Relaxed structures from a DFT study of these cases:
- an O vacancy with added 2 F near the interface of amorphous HfO2 on amorphous InGaZnO4
- an O vacancy near the interface of amorphous HfO2 on amorphous InGaZnO4

They can include metastable forms and reference structures, such as a clean host or a free molecule. Learned potentials proposed many of the starting structures, and made any amorphous part.

A periodic cell (F2Ga20Hf40In20O159Zn20), relaxed in r2SCAN:
261
Lattice="11 0 0 0 11 0 0 0 26.3517" pbc="T T T"
O 7.869 1.056 0.052
O 6.056 8.408 0.104
In 1.726 9.331 0.242
O 4.388 5.72 0.435
O 5.18 0.094 0.455
Ga 0.875 4.359 0.728
O 3.442 8.281 0.668
In 9.514 2.202 0.891
O 10.379 5.618 0.883
Zn 5.246 2.034 0.994
O 0.207 7.989 1.123
O 7.62 9.802 1.535
Zn 6.978 7.524 1.599
O 7.191 5.453 1.697
In 4.834 9.592 1.826
O 0.743 10.329 1.84
In 1.872 1.08 1.915
In 9.695 9.609 1.85
O 0.766 2.892 2.013
O 1.852 5.413 1.97
Zn 7.271 0.623 2.074
O 3.667 2.17 2.181
Ga 9.007 5.539 2.237
In 3.645 6.623 2.207
O 6.645 2.454 2.337
O 8.786 7.488 2.301
Ga 0.66 6.804 2.479
O 9.26 0.884 2.63
O 9.234 3.695 2.657
O 5.358 7.774 2.787
O 3.192 10.473 2.831
Zn 2.949 3.801 2.853
Zn 6.196 4.23 2.899
O 1.987 7.868 3.135
O 4.512 4.903 3.448
O 5.83 10.9 3.386
O 10.459 5.972 3.638
Ga 1.595 9.657 3.578
Zn 4.208 0.966 3.717
Zn 8.158 2.49 3.862
In 0.096 3.892 3.855
O 10.328 9.349 3.916
O 1.224 0.658 4.094
O 2.021 3.99 4.547
In 9.104 7.662 4.492
In 10.185 0.435 4.596
O 7.662 6.024 4.563
In 5.777 7.201 4.758
Ga 6.815 10.415 4.833
O 3.657 6.82 4.945
O 6.768 3.301 5.029
O 7.264 8.688 4.967
O 8.148 0.707 5.216
O 10.171 2.637 5.209
O 3.728 1.77 5.396
O 2.031 9.472 5.436
In 3.647 4.797 5.535
Ga 7.26 4.832 5.911
In 1.992 0.696 6.104
Zn 5.419 2.197 6.062
Ga 2.96 8.031 6.089
O 5.95 0.121 6.319
O 5.614 5.595 6.318
O 9.855 7.652 6.452
O 10.95 10.818 6.505
O 4.722 8.5 6.672
Zn 0.37 8.872 6.747
O 0.104 4.929 6.846
Ga 10.598 3.152 6.977
Ga 7.718 1.016 7.07
O 8.357 4.911 7.407
Ga 9.797 6.133 7.426
O 1.797 7.475 7.388
Ga 4.843 10.167 7.444
O 0.968 2.001 7.626
O 3.221 4.502 7.564
O 6.441 2.281 7.702
Zn 5.466 6.98 7.693
O 3.112 10.752 7.7
O 9.155 2.205 7.756
Zn 1.663 5.606 7.912
O 8.436 10.639 8.067
In 10.373 0.451 8.455
O 7.123 7.284 8.624
O 0.559 9.562 8.814
In 7.789 3.473 8.943
O 5.711 10.405 9.025
Zn 1.939 2.306 9.227
F 10.675 4.07 9.216
O 4.432 6.448 9.22
O 10.311 6.669 9.185
In 7.539 9.19 9.196
Ga 2.345 9.995 9.232
Ga 4.112 4.534 9.264
Zn 5.455 1.398 9.422
O 3.888 2.671 9.555
O 6.05 4.514 10
Ga 10.87 8.302 9.994
O 3.589 8.882 9.994
O 2.402 5.332 10.164
O 2.111 0.436 10.295
O 7.121 1.961 10.269
O 10.037 0.963 10.438
Ga 9.928 5.348 10.437
In 6.266 6.61 10.474
Ga 3.099 7.106 10.521
O 9.262 9.035 10.533
O 8.701 4.008 10.86
O 1.335 7.86 11.048
O 6.469 8.727 11.027
O 1.388 2.676 11.072
Ga 4.896 9.806 11.057
F 8.4 6.508 11.206
O 5.051 0.626 11.288
In 8.23 0.639 11.355
Zn 0.605 0.59 11.564
In 3.39 1.786 11.588
Zn 6.821 3.4 11.694
Ga 1.736 4.356 11.708
O 10.992 5.113 11.897
O 4.534 6.712 11.86
O 3.519 3.854 12.223
In 9.811 3.187 12.515
In 8.692 8.474 12.494
O 0.196 9.898 12.55
O 4.246 9.381 12.759
O 7.888 2.112 12.92
Ga 4.504 5.195 12.878
Ga 1.036 8.292 12.938
O 8.043 10.454 13.012
O 10.769 1.528 13.234
O 6.231 4.528 13.18
O 2.647 0.964 13.356
O 1.992 6.662 13.427
O 10.371 7.437 13.36
Zn 5.527 8.178 13.406
O 7.24 7.452 13.494
O 1.168 3.899 13.649
Zn 7.787 5.723 13.882
O 9.372 4.571 14.038
Zn 10.278 10.701 13.98
Hf 0.218 5.696 14.148
Zn 3.314 10.278 14.145
Hf 1.438 2.085 14.477
Hf 7.411 0.948 14.636
O 4.25 5.485 14.71
O 1.855 8.834 14.704
O 5.645 2.233 15.084
Hf 2.997 7.122 15.238
O 4.767 8.156 15.26
Hf 5.645 4.206 15.419
O 8.96 10.853 15.392
O 0.671 0.287 15.525
O 8.425 2.334 15.733
O 6.078 10.806 15.721
O 7.316 5.196 15.768
O 1.643 5.668 15.819
O 2.878 2.579 15.864
O 10.19 5.987 15.934
O 0.09 2.759 15.954
O 3.364 10.673 16.059
Hf 9.214 4.22 16.251
Hf 4.52 1.226 16.535
Hf 9.998 1.123 16.584
Hf 1.333 9.714 16.709
Hf 5.832 9.012 16.756
O 7.542 8.086 16.86
O 2.438 7.848 17.114
O 10.825 8.245 17.125
O 5.337 4.233 17.342
Hf 1.768 3.32 17.499
Hf 0.614 6.399 17.457
O 10.896 4.32 17.663
O 10.482 10.581 17.835
O 5.113 7.375 17.893
O 5.851 1.443 18.037
O 8.317 4.572 17.997
Hf 6.749 6.064 18.139
Hf 9.047 8.749 18.118
O 9.345 1.976 18.305
O 3.463 2.238 18.275
O 2.254 10.253 18.35
O 5.108 9.896 18.516
O 2.12 5.125 18.554
O 7.973 10.397 18.566
O 1.022 1.964 18.686
Hf 3.558 8.48 19.009
Hf 5.21 3.183 19.163
O 8.119 7.165 19.155
Hf 9.845 3.775 19.335
O 10.595 6.1 19.323
Hf 9.67 0.418 19.648
Hf 2.559 0.819 19.695
O 5.858 5.25 19.69
O 1.667 7.752 19.664
Hf 6.314 0.23 19.75
O 9.976 8.879 19.974
O 6.846 2.48 20.161
O 4.562 1.258 20.377
Hf 1.397 5.754 20.382
O 0.51 0.14 20.613
O 8.65 4.777 20.564
O 4.271 7.566 20.643
O 3.006 9.9 20.607
O 0.446 4.021 20.737
O 9.694 2.196 20.777
O 4.154 3.819 20.791
O 8.111 0.161 20.924
Hf 9.263 6.707 20.903
Hf 0.793 9.098 21.032
O 2.269 1.976 21.39
O 5.981 9.913 21.439
Hf 4.676 5.706 21.597
Hf 7.525 3.53 21.73
O 0.172 7.015 21.745
O 7.889 7.826 21.84
Hf 0.385 2.229 21.888
O 2.554 5.928 21.995
Hf 4.121 2.325 22.327
O 6.52 5.198 22.283
Hf 4.183 9.216 22.257
Hf 7.901 9.773 22.397
O 2.079 8.681 22.597
O 10.066 9.542 22.569
O 4.023 0.214 22.837
O 6.152 2.412 22.868
O 8.973 5.676 22.873
O 5.087 7.38 23.086
O 4.155 4.285 23.215
O 8.692 2.92 23.268
O 0.612 0.811 23.457
O 0.397 3.396 23.525
Hf 1.532 6.961 23.461
Hf 7.256 6.725 23.557
O 8.512 0.12 24.006
O 7.259 8.759 24.115
O 3.257 2.116 24.292
Hf 9.688 4.433 24.355
Hf 10.392 10.422 24.374
O 3.959 9.261 24.506
O 6.114 0.307 24.557
Hf 7.295 2.001 24.586
O 0.097 6.027 24.609
O 2.956 6.336 24.704
Hf 4.115 0.237 24.868
O 5.898 5.837 24.881
O 0.611 8.634 24.887
Hf 1.196 2.066 25.014
Hf 4.005 4.352 25.184
O 8.484 6.345 25.273
Hf 4.586 7.418 25.32
O 8.247 3.603 25.638
O 5.575 3.063 25.715
Hf 7.261 10.032 25.79
O 10.776 0.822 25.917
O 10.75 3.359 25.932
Hf 10.151 7.284 25.875
O 9.294 9.262 25.908
O 2.265 3.69 26.019
O 2.371 0.395 26.108
Zn 6.872 4.855 26.247

A periodic cell (F2Ga20Hf40In20O159Zn20), relaxed in HSE06:
261
Lattice="11 0 0 0 11 0 0 0 26.3517" pbc="T T T"
O 7.874 1.066 0.046
O 6.061 8.414 0.1
In 1.719 9.323 0.253
O 4.378 5.727 0.423
O 5.181 0.084 0.458
Ga 0.867 4.341 0.726
O 3.438 8.286 0.656
In 9.521 2.171 0.893
O 10.388 5.616 0.879
Zn 5.248 2.024 1.001
O 0.192 7.987 1.124
O 7.655 9.797 1.511
Zn 6.976 7.5 1.593
O 7.195 5.43 1.69
In 4.835 9.578 1.815
O 0.743 10.312 1.846
In 1.873 1.057 1.927
In 9.701 9.575 1.864
O 0.784 2.873 2.009
O 1.854 5.402 1.952
Zn 7.281 0.605 2.079
O 3.658 2.145 2.185
Ga 9.011 5.518 2.226
In 3.64 6.615 2.192
O 8.781 7.461 2.307
O 6.632 2.429 2.361
Ga 0.653 6.781 2.462
O 9.265 0.878 2.637
O 9.245 3.676 2.639
Zn 2.954 3.788 2.846
O 5.35 7.759 2.77
O 3.198 10.45 2.815
Zn 6.205 4.217 2.916
O 1.982 7.847 3.106
O 4.508 4.901 3.437
O 5.843 10.857 3.384
O 10.465 5.939 3.622
Ga 1.619 9.634 3.568
Zn 4.221 0.937 3.711
In 0.103 3.866 3.84
Zn 8.173 2.471 3.868
O 10.295 9.319 3.915
O 1.224 0.617 4.096
O 2.022 3.986 4.534
In 9.095 7.625 4.497
In 10.19 0.396 4.595
O 7.658 5.992 4.554
In 5.781 7.173 4.732
Ga 6.821 10.38 4.837
O 3.668 6.83 4.929
O 6.775 3.279 5.04
O 7.256 8.649 4.955
O 8.159 0.661 5.218
O 10.184 2.613 5.189
O 3.741 1.692 5.408
O 2.042 9.443 5.419
In 3.622 4.826 5.518
Ga 7.254 4.815 5.915
In 2.004 0.636 6.1
Zn 5.426 2.163 6.08
Ga 2.975 8.021 6.095
O 5.968 0.079 6.327
O 5.613 5.596 6.288
O 9.866 7.57 6.44
O 10.956 10.765 6.492
O 4.722 8.478 6.684
Zn 0.37 8.812 6.739
O 0.132 4.864 6.908
Ga 10.608 3.095 6.962
Ga 7.726 0.972 7.071
O 8.347 4.879 7.407
Ga 9.816 6.065 7.445
O 1.802 7.431 7.358
O 3.26 4.485 7.533
Ga 4.861 10.135 7.459
O 0.972 1.945 7.606
O 6.465 2.235 7.715
O 9.163 2.154 7.737
Zn 5.453 6.949 7.691
O 3.124 10.7 7.701
Zn 1.695 5.578 7.974
O 8.437 10.588 8.06
In 10.372 0.388 8.429
O 7.083 7.276 8.65
O 0.586 9.522 8.806
In 7.829 3.432 8.957
O 5.729 10.356 9.04
Zn 1.979 2.233 9.192
F 10.461 4.041 9.229
Ga 4.133 4.502 9.24
O 4.407 6.418 9.218
O 10.288 6.633 9.204
In 7.546 9.158 9.211
Ga 2.364 9.967 9.248
Zn 5.48 1.366 9.436
O 3.904 2.648 9.531
O 6.055 4.502 9.956
Ga 10.887 8.262 9.973
O 3.592 8.86 10.045
O 2.335 5.329 10.095
O 2.135 0.422 10.282
O 7.124 1.965 10.294
O 10.04 0.901 10.391
Ga 9.855 5.348 10.485
In 6.221 6.58 10.469
Ga 3.088 7.071 10.535
O 9.283 8.993 10.506
O 8.643 4.007 10.942
O 1.386 2.651 11.021
O 1.33 7.842 11.051
O 6.499 8.688 11.074
Ga 4.914 9.773 11.093
F 8.344 6.515 11.207
O 5.023 0.6 11.278
In 8.268 0.688 11.365
Zn 0.607 0.64 11.536
In 3.393 1.8 11.57
Zn 6.781 3.447 11.714
Ga 1.688 4.332 11.655
O 4.515 6.673 11.847
O 10.967 5.117 11.912
O 3.481 3.884 12.116
In 8.644 8.443 12.413
In 9.7 3.242 12.628
O 0.284 9.952 12.564
O 4.332 9.377 12.818
Ga 4.439 5.176 12.896
Ga 1.034 8.321 12.935
O 7.856 2.107 12.953
O 8.156 10.467 12.98
O 10.753 1.588 13.22
O 6.085 4.413 13.22
O 2.672 1.02 13.359
O 2 6.711 13.427
O 10.36 7.486 13.386
Zn 5.646 8.257 13.53
O 1.245 3.943 13.64
O 7.369 7.589 13.723
Zn 10.209 10.737 13.904
Hf 0.214 5.72 14.13
Zn 3.325 10.322 14.121
O 9.542 4.511 14.198
Hf 1.422 2.124 14.453
Hf 7.394 1.004 14.668
O 4.245 5.512 14.743
O 1.895 8.865 14.721
O 5.686 2.299 15.137
Zn 8.336 7.018 15.248
Hf 3.008 7.146 15.232
Hf 5.781 4.313 15.328
O 4.783 8.191 15.336
O 8.943 10.906 15.391
O 0.65 0.296 15.525
O 6.049 10.837 15.707
O 8.419 2.379 15.762
O 1.552 5.763 15.805
O 2.845 2.601 15.87
O 7.359 5.371 15.902
O 10.052 6.172 15.948
O 0.117 2.752 15.99
O 3.354 10.736 16.046
Hf 9.249 4.225 16.255
Hf 4.507 1.299 16.519
Hf 10.002 1.126 16.584
O 7.707 8.277 16.668
Hf 1.403 9.763 16.667
Hf 5.877 9.061 16.782
O 2.492 7.858 17.129
O 10.877 8.319 17.143
O 5.409 4.23 17.326
Hf 1.755 3.341 17.491
Hf 0.639 6.475 17.495
O 10.899 4.402 17.603
O 5.267 7.383 17.89
O 10.454 10.62 17.876
O 5.817 1.43 18.046
O 8.346 4.524 18.033
Hf 9.099 8.803 18.149
Hf 6.732 5.938 18.176
O 9.37 2.011 18.305
O 3.447 2.261 18.266
O 2.273 10.282 18.345
O 2.112 5.157 18.541
O 5.113 9.883 18.527
O 7.954 10.4 18.594
O 1.018 2.031 18.729
Hf 3.568 8.492 19.019
O 8.14 7.172 19.055
Hf 5.19 3.168 19.154
Hf 9.875 3.814 19.325
O 10.606 6.088 19.329
O 1.652 7.754 19.632
Hf 9.655 0.481 19.658
Hf 2.542 0.837 19.693
O 5.859 5.177 19.734
Hf 6.304 0.24 19.77
O 9.979 8.832 20
O 6.819 2.448 20.165
O 4.531 1.253 20.372
Hf 1.408 5.764 20.393
O 0.49 0.144 20.604
O 8.657 4.79 20.562
O 4.254 7.534 20.626
O 2.994 9.884 20.6
O 9.69 2.24 20.778
O 4.132 3.807 20.799
O 0.464 4.04 20.754
O 8.11 0.176 20.94
Hf 9.262 6.73 20.877
Hf 0.796 9.101 21.033
O 2.259 1.961 21.411
O 5.979 9.915 21.437
Hf 4.665 5.683 21.626
Hf 7.52 3.529 21.709
O 0.181 7.02 21.734
O 7.878 7.827 21.819
Hf 0.381 2.25 21.897
O 2.551 5.93 22.011
Hf 4.115 2.316 22.33
O 6.521 5.193 22.292
Hf 4.182 9.213 22.26
Hf 7.904 9.77 22.394
O 2.076 8.683 22.593
O 10.064 9.539 22.573
O 4.028 0.205 22.84
O 6.152 2.417 22.863
O 8.979 5.697 22.865
O 5.083 7.379 23.074
O 4.15 4.275 23.221
O 8.683 2.933 23.251
O 0.59 0.822 23.457
O 0.391 3.398 23.537
Hf 7.261 6.724 23.546
Hf 1.53 6.967 23.468
O 8.507 0.115 24.007
O 7.262 8.758 24.103
O 3.249 2.098 24.293
Hf 9.678 4.441 24.347
Hf 10.389 10.418 24.377
O 3.97 9.257 24.489
O 6.112 0.317 24.567
Hf 7.293 2.008 24.576
O 0.099 6.028 24.605
O 2.959 6.343 24.698
Hf 4.114 0.23 24.872
O 5.902 5.855 24.88
O 0.62 8.633 24.894
Hf 1.19 2.058 25.015
Hf 3.993 4.361 25.189
O 8.496 6.338 25.26
Hf 4.59 7.424 25.316
O 8.233 3.608 25.605
O 5.557 3.077 25.729
Hf 7.273 10.035 25.782
O 10.78 0.808 25.917
O 10.731 3.343 25.939
Hf 10.152 7.282 25.867
O 9.299 9.25 25.885
O 2.252 3.689 26.005
O 2.368 0.375 26.11
Zn 6.859 4.841 26.239
